Relaxed point defects in Hg2Ta2O7 (Fd-3m)

Each is one defect in a periodic cell, named by the atoms that it adds and removes. Nearby atoms may have rearranged, and its site needn't be the most stable one. Unless it was free, the lattice is the bulk crystal's, which may come from another functional.

Hg in place of one O atom (Hg17O55Ta16, charge +4), loosely relaxed in r2SCAN+rVV10:
88
Lattice="0 10.4494 0 -10.4494 0 0 0 0 10.4494" pbc="T T T"
Hg -0.044 5.248 0.002
Ta -2.483 7.835 0.055
O -1.106 9.102 0.691
O -8.479 0.511 0.834
O -6.601 3.69 0.783
O -3.569 1.008 1.038
Hg -5.169 2.266 1.176
O -9.206 6.515 1.249
O -5.987 6.462 1.261
O -3.908 8.481 1.264
O -0.631 1.181 1.41
O -9.122 3.2 1.394
O -3.984 4.487 1.355
O -1.925 6.511 1.378
O -6.606 9.138 1.731
O -1.337 3.842 1.968
Hg -7.91 5.227 2.486
Ta -5.243 7.798 2.544
Ta -2.67 5.146 2.614
Hg -0.092 7.734 2.616
Ta -7.86 10.383 2.648
Ta -0.02 2.567 2.697
Hg -2.551 10.387 2.662
O -4.004 6.485 3.251
O -9.109 1.265 3.35
O -6.464 0.648 3.642
O -8.657 9.018 3.648
O -6.587 7.219 3.841
O -4.588 9.133 3.823
O -1.321 1.873 4.009
Hg -5.453 2.856 3.961
O -9.849 3.876 4.003
O -3.238 3.937 4.025
O -1.394 5.895 3.98
O -1.333 9.097 3.957
O -6.9 4.3 4.219
O -3.99 1.354 4.468
O -9.204 6.502 4.498
Ta -0.061 5.272 5.226
Ta -7.901 7.779 5.169
Hg -2.599 7.812 5.225
Ta -5.225 10.352 5.207
Hg -0.042 10.374 5.221
Ta -2.577 2.609 5.321
Hg -5.276 5.479 5.31
Hg -8.098 2.651 5.355
O -6.657 9.198 5.713
O -1.322 3.9 6.029
O -5.957 1.273 6.432
O -9.186 1.147 6.471
O -7.195 6.533 6.476
O -9.171 8.514 6.464
O -3.937 9.702 6.453
O -2.012 1.27 6.606
O -3.994 3.207 6.58
O -9.215 4.56 6.599
O -0.666 6.547 6.582
O -3.88 6.574 6.582
O -6.632 3.823 7.214
O -1.296 9.148 7.207
Hg -0.104 2.683 7.67
Hg -7.853 10.392 7.741
Ta -5.304 2.526 7.844
Ta -7.859 5.23 7.824
Hg -5.225 7.793 7.821
Hg -2.625 5.271 7.872
Ta -10.42 7.861 7.85
Ta -2.672 10.375 7.857
O -4.08 1.13 8.516
O -9.072 6.595 8.531
O -6.591 9.019 8.971
O -6.465 5.859 9.085
O -3.293 9 9.124
O -1.429 0.58 9.229
O -6.672 1.787 9.231
O -4.655 3.751 9.238
O -1.355 4.049 9.17
O -1.24 7.162 9.173
O -9.665 9.19 9.213
O -8.503 4.018 9.258
O -9.588 1.659 9.39
O -3.822 6.431 9.833
Ta -8.11 2.535 10.32
Hg -5.184 10.11 10.297
Ta -10.43 0.113 10.364
Hg -2.391 2.594 10.368
Ta -5.174 5.256 10.397
Hg -7.851 7.78 10.402

Hg in place of one O atom (Hg17O55Ta16, charge +3, atomic moments summing to 0.8 μB), loosely relaxed in r2SCAN+rVV10:
88
Lattice="0 10.4494 0 -10.4494 0 0 0 0 10.4494" pbc="T T T"
Ta -5.259 5.19 0.116
O -1.355 9.095 0.613
O -6.599 3.851 0.862
O -3.735 1.108 1.105
O -9.341 6.715 1.105
O -0.722 1.267 1.244
O -1.965 6.484 1.232
O -3.966 8.485 1.232
O -9.183 9.727 1.245
O -7.219 1.254 1.3
O -9.196 3.23 1.3
O -3.984 4.508 1.494
O -5.94 6.466 1.494
O -1.375 3.879 1.945
O -6.57 9.075 1.946
Hg -4.63 2.558 2.534
Hg -7.891 5.82 2.533
Ta -0.08 2.548 2.583
Ta -2.541 5.301 2.645
Ta -5.148 7.909 2.645
Hg -0.081 7.906 2.554
Ta -7.902 10.369 2.583
Hg -2.543 10.368 2.554
Hg -7.262 3.188 3.13
O -9.315 1.134 3.264
O -3.687 6.762 3.314
O -1.084 5.838 3.814
O -4.611 9.365 3.815
O -6.691 0.816 3.911
O -1.462 1.976 3.856
O -9.634 3.758 3.912
O -8.474 8.988 3.856
O -1.31 9.139 3.913
O -3.376 4.179 4.132
O -6.27 7.073 4.132
O -4.074 1.554 4.507
O -8.895 6.375 4.506
Ta -5.283 0.125 5.189
Ta -10.325 5.167 5.189
Hg -0.031 10.418 5.222
Ta -2.588 2.679 5.29
Hg -5.132 5.318 5.276
Ta -7.77 7.861 5.29
Hg -2.591 7.859 5.255
Hg -7.916 2.533 5.703
O -1.181 3.877 5.863
O -6.572 9.268 5.863
O -0.577 6.475 6.423
O -3.974 9.872 6.423
O -1.985 1.286 6.472
O -5.994 1.447 6.506
O -9.002 4.456 6.506
O -9.163 8.464 6.472
O -3.817 6.632 6.646
O -9.322 1.128 6.717
O -3.798 3.356 6.696
O -7.094 6.651 6.696
O -6.375 4.074 7.117
O -1.36 9.09 7.068
Ta -0.04 7.8 7.783
Ta -2.65 10.41 7.783
Hg -0.063 2.573 7.893
Ta -5.187 2.651 7.897
Hg -2.593 5.241 7.851
Ta -7.799 5.262 7.897
Hg -5.208 7.857 7.851
Hg -7.876 10.387 7.893
O -3.958 1.262 8.465
O -9.187 6.491 8.465
O -1.377 7.103 9.045
O -3.346 9.073 9.045
O -1.343 0.636 9.072
O -6.555 1.94 9.129
O -8.509 3.894 9.128
O -1.306 3.92 9.125
O -9.814 9.106 9.072
O -6.529 9.144 9.125
O -4.603 3.837 9.329
O -6.613 5.846 9.329
O -9.179 1.27 9.754
O -3.994 6.456 9.851
Ta -7.884 2.565 10.408
Hg -2.542 2.561 10.362
Hg -0.03 5.209 10.416
Ta -2.65 7.799 10.378
Hg -7.888 7.908 10.362
Hg -5.24 10.419 10.416
Ta -0.041 10.408 10.398

Hg in place of one Ta atom (Hg17O56Ta15, charge -3), loosely relaxed in r2SCAN+rVV10:
88
Lattice="0 10.4494 0 -10.4494 0 0 0 0 10.4494" pbc="T T T"
Hg -5.225 0 -0.001
Hg -2.598 2.6 0.005
Ta -5.228 5.226 0
Hg -0.001 5.224 0
Hg -7.849 7.849 0.001
Hg -0.001 10.446 0
Ta -2.574 7.874 0.058
O -6.553 3.904 0.646
O -1.416 9.019 1.078
O -7.282 1.222 1.222
O -9.235 3.166 1.218
O -4.089 1.306 1.311
O -3.943 4.524 1.316
O -9.144 6.356 1.311
O -5.927 6.517 1.313
O -1.984 6.458 1.293
O -3.981 8.469 1.301
O -1.094 1.421 1.435
O -9.015 9.352 1.432
O -1.296 3.991 1.98
O -6.445 9.167 1.984
Hg -5.284 2.591 2.596
Ta -0.068 2.573 2.575
Hg -7.86 5.163 2.595
Ta -2.626 5.226 2.623
Hg -10.447 7.848 2.597
Ta -5.223 7.827 2.624
Ta -7.874 10.384 2.576
Hg -2.601 10.444 2.595
O -9.229 1.221 3.164
O -3.918 6.531 3.36
O -6.549 0.651 3.906
O -9.801 3.9 3.901
O -6.567 3.883 3.88
O -3.36 3.927 3.923
O -1.315 5.928 3.934
O -6.523 7.094 3.921
O -4.518 9.133 3.943
O -1.291 1.989 3.997
O -8.461 9.161 3.997
O -1.304 9.146 4.081
O -3.94 1.319 4.523
O -9.132 6.512 4.52
Ta -5.224 0.001 5.226
Hg -0.001 0 5.227
Hg -7.857 2.592 5.173
Ta -2.627 2.628 5.225
Hg -5.226 5.224 5.225
Ta 0 5.226 5.222
Ta -7.823 7.824 5.225
Hg -2.592 7.86 5.28
O -1.319 3.945 5.927
O -6.505 9.131 5.93
O -9.146 1.305 6.37
O -5.928 1.317 6.509
O -1.987 1.297 6.459
O -3.925 3.359 6.53
O -9.134 4.523 6.504
O -7.092 6.523 6.527
O -0.651 6.555 6.539
O -9.153 8.463 6.459
O -3.896 9.802 6.547
O -3.884 6.567 6.568
O -6.533 3.918 7.087
O -1.215 9.238 7.291
Ta -5.228 2.625 7.826
Ta -7.826 5.221 7.825
Hg -7.851 0 7.855
Ta -2.574 0.068 7.877
Hg -10.447 2.6 7.856
Hg -2.592 5.286 7.856
Ta -10.385 7.875 7.874
Hg -5.164 7.86 7.855
O -4.001 1.289 8.469
O -9.165 6.447 8.465
O -1.433 1.102 9.024
O -9.354 9.014 9.025
O -4.529 3.939 9.135
O -8.471 3.982 9.147
O -1.307 4.09 9.138
O -6.519 5.927 9.136
O -6.36 9.146 9.137
O -6.465 1.982 9.152
O -1.225 7.277 9.223
O -3.166 9.233 9.231
O -9.028 1.417 9.373
O -3.907 6.549 9.803
Ta -7.879 2.573 10.387

Hg in place of one Ta atom (Hg17O56Ta15, charge -2, atomic moments summing to 0.9 μB), loosely relaxed in r2SCAN+rVV10:
88
Lattice="0 10.4494 0 -10.4494 0 0 0 0 10.4494" pbc="T T T"
Hg -5.225 0.001 0
Ta -5.227 5.225 0
Hg -0.001 5.224 0
Hg -7.855 7.837 0.005
Ta -2.593 7.859 0.031
Hg 0.001 10.445 0.002
O -6.544 3.894 0.662
O -1.339 9.069 0.968
O -7.288 1.218 1.23
O -9.213 3.198 1.24
O -4.053 1.308 1.312
O -3.921 4.539 1.294
O -9.137 6.339 1.319
O -5.9 6.528 1.314
O -1.957 6.498 1.304
O -3.915 8.489 1.328
O -0.983 1.363 1.354
O -8.98 9.296 1.47
O -1.32 3.939 1.95
O -6.405 9.191 1.976
Hg -5.267 2.582 2.612
Ta -0.033 2.588 2.59
Hg -7.845 5.17 2.608
Ta -2.617 5.225 2.617
Hg -10.442 7.835 2.597
Ta -5.211 7.833 2.631
Ta -7.863 10.367 2.586
Hg -2.582 10.447 2.579
O -9.228 1.211 3.16
O -3.903 6.53 3.351
O -6.551 0.648 3.909
O -1.331 1.968 3.922
O -9.794 3.886 3.911
O -6.561 3.887 3.888
O -3.358 3.939 3.916
O -1.285 5.92 3.905
O -6.517 7.12 3.925
O -4.504 9.129 3.953
O -1.304 9.146 4.047
O -8.464 9.18 4.038
O -3.96 1.331 4.51
O -9.126 6.518 4.55
Ta -5.224 0 5.226
Hg -0.001 0.001 5.226
Hg -7.839 2.58 5.191
Ta -2.634 2.621 5.209
Hg -5.225 5.225 5.225
Ta 0 5.226 5.223
Ta -7.816 7.83 5.242
Hg -2.611 7.87 5.26
O -1.326 3.94 5.896
O -6.486 9.118 5.942
O -9.147 1.305 6.405
O -1.983 1.278 6.419
O -5.943 1.321 6.498
O -3.932 3.333 6.526
O -9.163 4.533 6.534
O -7.093 6.511 6.535
O -0.659 6.57 6.529
O -9.115 8.484 6.533
O -3.895 9.807 6.543
O -3.89 6.563 6.562
O -6.548 3.919 7.097
O -1.217 9.245 7.293
Ta -5.239 2.617 7.819
Ta -7.834 5.223 7.832
Hg -2.608 5.278 7.841
Hg -5.183 7.869 7.839
Ta -2.584 0.084 7.867
Hg -0.007 2.613 7.855
Ta -10.418 7.86 7.859
Hg -7.868 10.448 7.871
O -4.04 1.266 8.477
O -9.14 6.501 8.494
O -1.465 1.152 8.987
O -6.532 1.961 9.124
O -8.498 3.942 9.136
O -4.557 3.928 9.134
O -1.314 4.107 9.129
O -9.466 9.073 9.104
O -6.396 9.144 9.138
O -6.54 5.914 9.159
O -1.246 7.247 9.201
O -3.162 9.235 9.222
O -9.105 1.369 9.482
O -3.914 6.559 9.786
Ta -7.859 2.589 10.416
Hg -2.593 2.61 10.448

Ta in place of one O atom (Hg16O55Ta17, charge +1), loosely relaxed in r2SCAN+rVV10:
88
Lattice="0 10.4494 0 -10.4494 0 0 0 0 10.4494" pbc="T T T"
Ta -5.256 5.194 0.1
O -1.309 9.14 0.694
O -6.592 3.857 0.789
O -3.686 1.182 1.188
O -9.247 6.745 1.209
O -0.631 1.303 1.301
O -1.906 6.558 1.32
O -3.894 8.546 1.312
O -9.149 9.818 1.301
O -7.215 1.415 1.404
O -9.034 3.24 1.407
O -3.89 4.594 1.378
O -5.856 6.565 1.371
O -1.28 3.961 1.869
O -6.489 9.177 1.858
Hg -4.889 2.548 2.546
Ta -0.189 2.603 2.601
Hg -7.857 5.554 2.591
Hg -0.077 7.864 2.625
Ta -7.848 10.259 2.601
Hg -2.574 10.363 2.622
Ta -2.595 5.3 2.661
Ta -5.148 7.863 2.657
Ta -7.633 2.81 2.797
O -9.026 1.424 3.229
O -3.862 6.594 3.349
O -6.596 0.806 3.851
O -9.643 3.856 3.855
O -1.185 5.897 3.89
O -4.553 9.271 3.883
O -1.278 1.864 3.957
O -3.134 3.967 3.971
O -6.499 7.337 3.951
O -1.326 9.119 3.991
O -8.594 9.177 3.96
Hg -5.938 4.445 4.49
O -3.885 1.375 4.59
O -9.08 6.569 4.59
Ta -5.254 0.103 5.193
Ta -10.349 5.194 5.192
Ta -2.586 2.655 5.3
Hg -2.608 7.838 5.299
Ta -7.796 7.867 5.301
Hg -0.025 10.424 5.322
Hg -7.883 2.566 5.563
O -1.176 3.884 5.894
O -6.565 9.274 5.89
O -0.59 6.503 6.508
O -3.945 9.857 6.503
O -1.905 1.313 6.559
O -5.852 1.382 6.555
O -3.85 3.344 6.597
O -9.065 4.598 6.553
O -7.103 6.604 6.593
O -9.137 8.548 6.56
O -9.256 1.197 6.743
O -3.783 6.664 6.667
O -1.309 9.138 7.18
O -6.48 3.966 7.325
Hg -2.606 5.299 7.845
Hg -5.151 7.839 7.843
Ta -0.013 7.806 7.814
Ta -2.641 10.432 7.813
Hg -0.079 2.624 7.872
Ta -5.144 2.657 7.863
Ta -7.788 5.306 7.855
Hg -7.829 10.371 7.873
O -3.897 1.309 8.555
O -9.131 6.557 8.555
O -1.313 0.701 9.144
O -1.318 4 9.123
O -1.306 7.17 9.144
O -9.748 9.139 9.144
O -6.456 9.123 9.118
O -3.277 9.135 9.138
O -6.495 1.865 9.163
O -8.583 3.959 9.161
O -4.546 3.883 9.271
O -6.559 5.9 9.264
O -9.153 1.303 9.793
O -3.94 6.501 9.851
Ta -7.855 2.599 10.253
Hg -2.573 2.627 10.368
Hg -0.01 5.319 10.437
Ta -2.641 7.805 10.437
Hg -7.824 7.867 10.375
Hg -5.13 10.426 10.425
Ta -0.057 10.393 10.394

Ta in place of one O atom (Hg16O55Ta17, charge +5), loosely relaxed in r2SCAN+rVV10:
88
Lattice="0 10.4494 0 -10.4494 0 0 0 0 10.4494" pbc="T T T"
Ta -5.233 5.216 0.214
O -1.351 9.099 0.652
O -3.702 1.121 1.122
O -9.328 6.748 1.122
O -7.285 1.344 1.344
O -0.698 1.256 1.254
O -9.106 3.164 1.344
O -6.686 3.763 1.304
O -1.938 6.497 1.253
O -3.952 8.512 1.254
O -9.193 9.752 1.254
O -3.964 4.514 1.57
O -5.935 6.485 1.57
O -1.319 3.911 1.875
O -6.538 9.131 1.875
Hg -4.662 2.532 2.531
Ta -0.23 2.52 2.526
Hg -7.917 5.787 2.531
Ta -7.929 10.22 2.526
Hg -0.12 7.863 2.595
Hg -2.587 10.329 2.595
Ta -2.54 5.321 2.702
Ta -5.128 7.909 2.702
Ta -7.682 2.767 2.774
O -9.112 1.338 3.162
O -3.68 6.769 3.318
O -6.695 1.286 3.766
O -9.163 3.754 3.766
O -0.955 5.748 3.768
O -4.701 9.494 3.769
O -1.335 1.877 3.906
O -8.572 9.115 3.906
O -1.355 9.094 3.958
O -3.151 4.136 4.131
O -6.313 7.298 4.13
O -3.976 1.579 4.515
O -8.871 6.474 4.514
Hg -5.895 4.554 4.555
Ta -5.24 0.216 5.21
Ta -10.233 5.21 5.21
Ta -2.546 2.709 5.321
Hg -2.622 7.827 5.303
Ta -7.74 7.903 5.321
Hg -0.064 10.385 5.276
Hg -7.916 2.533 5.789
O -0.965 3.775 5.755
O -6.674 9.484 5.755
O -0.516 6.43 6.426
O -4.019 9.933 6.426
O -1.937 1.262 6.499
O -5.944 1.568 6.485
O -8.881 4.506 6.485
O -9.187 8.512 6.499
O -9.33 1.12 6.747
O -3.797 6.652 6.651
O -3.695 3.321 6.761
O -7.128 6.754 6.761
O -1.379 9.071 7.118
O -6.322 4.127 7.303
Hg -2.622 5.303 7.824
Hg -5.146 7.828 7.824
Ta -0.031 7.795 7.791
Ta -2.654 10.418 7.791
Hg -0.119 2.596 7.861
Ta -5.132 2.702 7.91
Ta -7.747 5.318 7.91
Hg -7.854 10.331 7.861
O -3.952 1.255 8.513
O -9.194 6.497 8.513
O -1.351 0.651 9.1
O -6.542 1.872 9.128
O -8.578 3.907 9.128
O -1.358 3.961 9.087
O -1.375 7.127 9.069
O -9.798 9.098 9.1
O -6.488 9.092 9.087
O -3.322 9.074 9.069
O -4.703 3.766 9.496
O -6.684 5.746 9.496
O -9.196 1.253 9.744
O -4.021 6.429 9.921
Ta -7.932 2.517 10.222
Hg -2.584 2.596 10.328
Hg -7.853 7.865 10.328
Hg -0.064 5.275 10.384
Ta -2.656 7.794 10.412
Ta -0.1 10.349 10.351
Hg -5.174 10.386 10.384

Ta in place of one O atom (Hg16O55Ta17, charge +7), loosely relaxed in r2SCAN+rVV10:
88
Lattice="0 10.4494 0 -10.4494 0 0 0 0 10.4494" pbc="T T T"
Ta -7.802 2.686 0.187
O -1.189 9.147 0.611
O -8.976 9.641 1.049
O -3.723 1.076 1.118
O -6.394 4.042 1.143
O -9.354 6.613 1.108
O -1.921 6.499 1.272
O -3.869 8.454 1.326
O -0.49 1.148 1.401
O -3.984 4.602 1.354
O -5.786 6.486 1.416
O -7.148 1.306 1.539
O -9.104 3.273 1.545
O -1.279 3.795 1.942
O -6.302 9.435 2.439
Ta -2.416 5.198 2.519
Ta -8.074 10.238 2.51
Hg -5.349 1.812 2.602
Hg -8.427 5.222 2.585
Hg -0.097 7.84 2.554
Hg -2.484 10.37 2.562
Ta -0.036 2.461 2.731
Ta -5.082 7.987 2.679
Ta -5.442 4.973 2.815
O -3.972 6.346 3.272
O -9.081 1.129 3.464
O -3.745 3.917 3.724
O -8.58 8.787 3.66
O -6.384 6.712 3.795
O -1.536 1.933 3.856
O -1.316 5.83 3.93
O -1.246 9.142 3.918
O -6.551 3.958 3.973
O -4.232 8.956 4.108
O -9.827 3.667 4.158
O -4.298 1.267 4.401
O -9.111 6.257 4.526
Ta -2.859 2.662 5.116
Ta -7.85 7.634 5.119
Hg -7.886 2.603 5.298
Ta -0.088 5.102 5.319
Hg -2.492 7.759 5.271
Hg -0.016 10.415 5.252
O -6.604 9.153 5.355
Ta -5.079 10.247 5.422
O -1.573 3.9 5.809
Hg -5.232 5.235 5.784
O -2.343 1.226 6.314
O -4.175 3.242 6.447
O -9.066 8.381 6.375
O -7.133 6.447 6.522
O -0.683 6.55 6.481
O -5.998 1.095 6.586
O -9.198 1.259 6.567
O -3.764 6.576 6.75
O -4.011 9.558 6.737
O -9.351 4.492 6.761
O -1.265 9.217 7.091
O -6.731 3.759 7.195
Ta -2.557 0.037 7.822
Hg -10.447 2.574 7.834
Ta -10.412 7.864 7.754
Hg -7.844 10.425 7.843
Ta -5.328 2.486 7.884
Ta -7.913 5.187 7.891
Hg -2.535 5.188 7.894
Hg -5.195 7.81 7.953
O -3.938 1.293 8.479
O -9.127 6.589 8.482
O -9.705 9.268 8.962
O -1.244 0.781 9.056
O -1.32 3.848 9.143
O -4.602 3.895 9.105
O -1.26 7.204 9.082
O -6.542 5.959 9.158
O -6.533 9.113 9.156
O -3.222 9.2 9.177
O -6.498 1.978 9.356
O -8.374 4.056 9.417
O -3.86 6.536 9.784
O -9.078 1.434 9.935
Ta -10.407 0.05 10.313
Hg -0.057 5.207 10.331
Ta -5.155 5.276 10.272
Hg -7.879 7.752 10.343
Hg -5.164 10.366 10.344
Hg -2.611 2.552 10.43
Ta -2.505 7.896 10.381

Ta in place of one O atom (Hg16O55Ta17, charge -1), loosely relaxed in r2SCAN+rVV10:
88
Lattice="0 10.4494 0 -10.4494 0 0 0 0 10.4494" pbc="T T T"
Ta -10.448 -0.001 0.003
O -6.529 3.913 0.6
O -1.305 9.139 0.671
O -3.732 1.112 1.12
O -9.302 6.683 1.164
O -7.207 1.28 1.276
O -0.709 1.296 1.291
O -9.169 3.244 1.278
O -3.896 4.597 1.284
O -1.909 6.541 1.295
O -5.859 6.556 1.285
O -3.908 8.538 1.294
O -9.152 9.738 1.294
O -1.311 3.917 1.877
O -6.531 9.144 1.879
Hg -4.974 2.367 2.365
Hg -8.039 5.428 2.415
Ta -0.016 2.609 2.603
Ta -2.598 5.232 2.608
Ta -5.217 7.855 2.607
Hg -0.042 7.879 2.601
Ta -7.841 10.439 2.604
Hg -2.558 10.397 2.595
O -9.162 1.29 3.23
O -3.898 6.554 3.244
O -6.525 0.606 3.91
O -1.301 1.883 3.919
Ta -6.531 3.845 3.891
O -9.868 3.922 3.913
O -3.199 3.914 3.915
O -1.31 5.957 3.919
O -6.533 7.265 3.919
O -4.495 9.146 3.917
O -1.301 9.142 3.919
O -8.562 9.156 3.923
O -3.889 1.281 4.592
O -9.169 6.562 4.59
Ta -2.595 2.606 5.232
Ta -0.01 5.235 5.231
Ta -7.843 7.855 5.232
Hg -2.579 7.872 5.243
Ta -5.217 10.443 5.23
Hg -0.044 10.406 5.244
Hg -8.054 2.402 5.444
Hg -5.048 5.406 5.406
O -1.302 3.919 5.948
O -6.537 9.157 5.948
O -5.845 1.291 6.55
O -1.906 1.293 6.541
O -0.717 6.544 6.537
O -9.157 8.545 6.543
O -3.909 9.737 6.537
O -3.89 3.248 6.557
O -9.163 4.605 6.551
O -7.201 6.564 6.561
O -9.309 1.149 6.699
O -3.794 6.664 6.672
O -1.31 9.139 7.157
O -6.529 3.921 7.263
Ta -0.001 7.834 7.835
Ta -2.616 10.448 7.834
Ta -5.214 2.61 7.854
Hg -0.046 2.6 7.883
Ta -7.841 5.236 7.852
Hg -2.58 5.243 7.872
Hg -5.213 7.872 7.872
Hg -7.855 10.406 7.881
O -3.904 1.296 8.544
O -9.156 6.543 8.55
O -1.305 0.67 9.14
O -6.53 1.885 9.14
O -8.563 3.921 9.142
O -1.301 3.934 9.134
O -1.309 7.158 9.139
O -9.775 9.141 9.142
O -6.528 9.141 9.134
O -3.289 9.139 9.138
O -4.494 3.917 9.15
O -6.537 5.955 9.152
O -9.155 1.294 9.743
O -3.912 6.54 9.742
Ta -7.844 2.606 10.432
Hg -2.558 2.599 10.398
Ta -5.22 5.231 10.443
Hg -0.041 5.245 10.409
Ta -2.615 7.832 10.448
Hg -7.853 7.879 10.412
Hg -5.207 10.396 10.395

Ta in place of one Hg atom (Hg15O56Ta17, charge +3), loosely relaxed in r2SCAN+rVV10:
88
Lattice="0 10.4494 0 -10.4494 0 0 0 0 10.4494" pbc="T T T"
Ta -7.793 2.571 0.041
Ta -5.249 5.231 0.017
Hg -7.881 7.851 0.001
Ta -0.004 10.447 0.007
O -1.36 9.151 0.626
O -6.387 3.794 0.743
O -3.899 1.237 1.244
O -3.787 4.55 1.166
O -1.92 6.545 1.175
O -7.132 1.193 1.328
O -9.164 6.54 1.304
O -9.167 9.722 1.346
O -0.629 1.286 1.373
O -3.895 8.38 1.389
O -8.99 3.275 1.483
O -5.877 6.401 1.466
O -1.204 3.894 1.928
O -6.533 9.013 2.008
Ta -2.448 5.232 2.433
Hg -2.59 0.004 2.59
Hg -5.249 2.508 2.576
Hg -7.828 5.24 2.626
Ta -5.199 7.831 2.648
Hg -10.419 7.861 2.62
Ta -10.364 2.564 2.653
Ta -7.857 10.375 2.653
O -9.17 1.183 3.395
O -3.893 6.364 3.402
O -1.19 5.921 3.776
O -6.53 0.653 3.928
O -1.395 2.069 3.908
O -3.421 4.078 3.879
O -8.346 8.958 3.928
O -1.235 9.225 3.886
O -6.278 4.101 4.041
O -4.479 9.09 3.959
O -9.73 3.798 4.088
O -6.154 6.814 4.257
O -3.959 1.346 4.496
O -8.973 6.37 4.586
Ta -4.808 5.228 4.797
Ta -2.662 2.629 5.198
Ta -0.037 5.229 5.239
Hg -2.565 7.948 5.244
Ta -5.232 10.438 5.247
Hg -7.834 2.658 5.262
Ta -7.756 7.714 5.31
Hg -10.422 10.446 5.266
O -1.51 4.088 5.877
O -6.443 9.07 5.94
O -4.301 3.624 6.136
O -4.053 6.328 6.246
O -0.748 6.699 6.365
O -5.894 1.305 6.514
O -1.999 1.474 6.547
O -9.08 8.433 6.527
O -3.854 9.781 6.512
O -9.153 1.27 6.584
O -9.365 4.595 6.704
O -7.112 6.516 6.74
O -6.8 3.84 7.127
O -1.262 9.306 7.148
Ta -5.31 2.726 7.76
Hg -2.626 5.209 7.83
Hg -5.289 7.773 7.837
Ta -0.035 7.883 7.797
Hg -7.846 0 7.852
Ta -2.639 0.093 7.856
Hg -10.446 2.597 7.878
Ta -7.949 5.215 7.934
O -3.899 1.502 8.371
O -9.29 6.531 8.551
O -4.584 4.096 8.949
O -1.487 7.179 8.97
O -6.492 2.009 9.127
O -9.814 9.143 9.139
O -1.309 0.737 9.171
O -1.298 3.907 9.175
O -6.591 9.184 9.178
O -3.371 9.291 9.174
O -8.561 3.898 9.287
O -6.711 5.854 9.328
O -4.101 6.678 9.689
O -9.104 1.28 9.837
Hg -5.266 0.011 10.424
Hg -2.624 2.59 10.417
Hg -10.422 5.225 10.423
Ta -2.657 7.893 10.354
